Relaxed surfaces of InNaSe2 (R-3m)

Miller indices refer to the conventional cell with roughly a = 4.0 Å, c = 20.9 Å. A slab's termination, or an adsorbate's site, needn't be the most stable one. Unless it was free, the lattice is the bulk crystal's, which may come from another functional.

A (10-14) slab (5 In, 5 Na and 10 Se atoms), relaxed in r2SCAN:
20
Lattice="3.9971 0 0 0 8.3515 0 0 0 26.5776" pbc="T T F"
Se 0 4.555 7.268
Na 1.999 2.235 7.474
Se 0 8.245 7.604
In 1.999 6.287 7.777
Na 0 4.17 10.297
In 0 0.033 10.372
Se 1.999 6.418 10.429
Se 1.999 1.934 10.468
Se 0 0.013 13.166
In 1.999 1.913 13.289
Na 1.999 6.089 13.289
Se 0 3.813 13.412
Se 1.999 1.893 16.11
Se 1.999 5.759 16.149
In 0 3.793 16.206
Na 0 8.008 16.281
In 1.999 5.89 18.801
Se 0 3.933 18.973
Na 1.999 1.591 19.104
Se 0 7.623 19.31

A (10-17) slab (14 In, 14 Na and 28 Se atoms), relaxed in r2SCAN:
56
Lattice="7.9943 0 0 -1.9986 10.6623 0 0 0 30.6379" pbc="T T F"
Na -0.001 6.338 7.565
Se 2.018 4.469 8.141
Se 5.977 4.466 8.138
Se 1.993 0.86 8.833
Se 6.003 0.869 8.858
In 0.002 2.715 8.864
In 3.996 2.655 8.877
Na 2.023 9.498 9.713
Na 5.973 9.497 9.721
Se -0.001 7.321 10.268
Se 3.998 7.299 10.331
In 2.01 5.432 10.728
In 5.984 5.429 10.726
Se 0.002 3.586 11.379
Se 3.996 3.562 11.375
Na 1.991 1.377 11.86
Na 6.004 1.387 11.887
Se 1.99 9.933 12.628
Se 6.003 9.933 12.631
In 3.997 8.04 12.999
In 0.001 8.062 13.065
Se 1.982 6.182 13.419
Se 6.013 6.18 13.421
Na 0.001 4.025 14.266
Na 3.996 4.027 14.266
Se 1.999 1.872 14.903
Se 5.996 1.881 14.934
In 4.004 0.001 15.316
In 7.988 -0.001 15.322
Se 0 8.79 15.735
Se 3.997 8.781 15.704
Na 1.998 6.638 16.371
Na 5.997 6.635 16.372
Se 0.017 4.481 17.219
Se 3.98 4.482 17.217
In 1.998 2.6 17.573
In 5.996 2.623 17.639
Se 0.008 0.729 18.01
Se 3.989 0.73 18.007
Na 0.008 9.286 18.778
Na 3.989 9.275 18.751
Se 1.997 7.076 19.259
Se 5.997 7.101 19.263
In -0.012 5.231 19.91
In 4.009 5.234 19.912
Se 5.994 3.363 20.306
Se 1.999 3.342 20.37
Na -0.024 1.164 20.925
Na 4.02 1.165 20.917
In 1.997 7.947 21.774
In 5.997 8.008 21.761
Se 0.006 9.803 21.805
Se 3.99 9.793 21.78
Se -0.019 6.194 22.497
Se 4.016 6.196 22.5
Na 2 4.324 23.073

A (21-34) slab (9 In, 9 Na and 18 Se atoms), relaxed in r2SCAN:
36
Lattice="7.3328 0 0 2.1788 10.3485 0 0 0 25.0687" pbc="T T F"
Se 7.651 9.129 7.224
Se 2.076 4.415 7.349
Na 3.689 1.607 7.388
In 8.635 6.814 7.905
Se 6.14 2.455 8.562
Na 4.661 5.133 8.668
In 9.284 10.341 8.942
Se 3.414 7.9 8.991
In 0.997 3.615 9.737
Se 2.123 1.092 9.809
Na 5.97 8.847 9.875
Se 7.206 6.134 10.016
Na 4.756 2.114 11.111
Se 3.245 4.712 11.275
In 2.276 7.26 11.406
Se 8.351 9.76 11.386
Se 7.309 3.003 12.369
In 1.089 0.543 12.534
Na 5.845 5.717 12.534
Se 4.381 8.431 12.7
Se 3.339 1.674 13.683
In 2.082 4.174 13.662
Se 8.446 6.722 13.794
Na 6.934 9.32 13.958
Se 4.485 5.3 15.052
Na 5.721 2.587 15.194
In 3.361 7.818 15.332
Se 2.234 10.342 15.26
In 2.406 1.093 16.127
Se 0.944 3.534 16.078
Na 7.03 6.301 16.401
Se 5.55 8.979 16.507
In 3.055 4.619 17.163
Se 2.282 7.019 17.72
Na 8.002 9.826 17.681
Se 4.04 2.305 17.845

A (10-11) slab (10 In, 10 Na and 20 Se atoms), relaxed in r2SCAN:
40
Lattice="7.3328 0 0 2.1788 7.6916 0 0 0 31.8951" pbc="T T F"
Na 4.989 4.841 7.62
Se 6.341 2.367 8.121
Se 7.498 6.16 8.08
In 7.075 0.081 9.287
In 8.19 3.89 9.276
Se 2.085 1.471 9.945
Se 3.243 5.337 9.886
Na 5.853 6.698 10.64
Na 4.72 2.77 10.654
Se 6.153 0.311 11.766
Se 7.272 4.199 11.762
In 1.112 1.768 12.502
In 2.195 5.606 12.538
Se 3.288 3.232 13.375
Se 4.357 7.065 13.381
Na 4.722 0.738 14.275
Na 5.813 4.587 14.275
Se 7.336 2.079 15.055
Se 8.414 5.923 15.083
In 2.179 3.537 15.948
In 3.268 7.383 15.948
Se 3.276 1.151 16.812
Se 4.355 4.995 16.84
Na 5.877 2.488 17.62
Na 6.968 6.337 17.62
Se 7.333 0.009 18.514
Se 8.402 3.842 18.52
In 2.163 1.468 19.357
In 3.246 5.307 19.393
Se 4.419 2.876 20.133
Se 5.538 6.763 20.129
Na 6.971 4.305 21.241
Na 5.837 0.376 21.255
Se 1.115 1.737 22.009
Se 2.273 5.604 21.95
In 3.5 3.185 22.619
In 4.616 6.993 22.608
Se 4.193 0.914 23.815
Se 5.349 4.708 23.774
Na 6.702 2.233 24.275
